Relaxed crystal structures

V5Pt (C2/m), relaxed in r2SCAN:
{"group": "C2/m", "cell": {"a": 9.407, "b": 3.065, "c": 5.932, "beta": 108.51}, "sites": [["V", "2a", 0, 0, 0], ["V", "4i", 0.3274, 0, 0.6715], ["V", "4i", 0.3322, 0, 0.1575], ["Pt", "2c", 0, 0, 0.5]]}

NbV2C (Cmcm), relaxed in r2SCAN:
{"group": "Cmcm", "cell": {"a": 3.092, "b": 8.875, "c": 6.925}, "sites": [["Nb", "4c", 0, 0.0433, 0.25], ["V", "8f", 0, 0.3437, 0.0569], ["C", "4c", 0, 0.7588, 0.25]]}

V2AlC (P63/mmc), relaxed in MS2:
{"group": "P6_3/mmc", "cell": {"a": 2.885, "c": 13.063}, "sites": [["V", "4f", "1/3", "2/3", 0.5857], ["Al", "2c", "1/3", "2/3", 0.25], ["C", "2a", 0, 0, 0]]}

V4Zn (I4/mmm), relaxed in r2SCAN:
{"group": "I4/mmm", "cell": {"a": 3.038, "c": 14.963}, "sites": [["V", "4e", 0, 0, 0.2015], ["V", "4e", 0, 0, 0.3952], ["Zn", "2a", 0, 0, 0]]}

V6NiGa (Pm-3), relaxed in r2SCAN:
{"group": "Pm-3", "cell": {"a": 4.706}, "sites": [["V", "6f", 0.2434, 0, 0.5], ["Ni", "1a", 0, 0, 0], ["Ga", "1b", 0.5, 0.5, 0.5]]}

V4Al2CN (P-3m1), relaxed in r2SCAN:
{"group": "P-3m1", "cell": {"a": 2.875, "c": 13.109}, "sites": [["V", "2d", "1/3", "2/3", 0.0865], ["V", "2d", "1/3", "2/3", 0.415], ["Al", "2d", "1/3", "2/3", 0.7489], ["C", "1a", 0, 0, 0], ["N", "1b", 0, 0, 0.5]]}
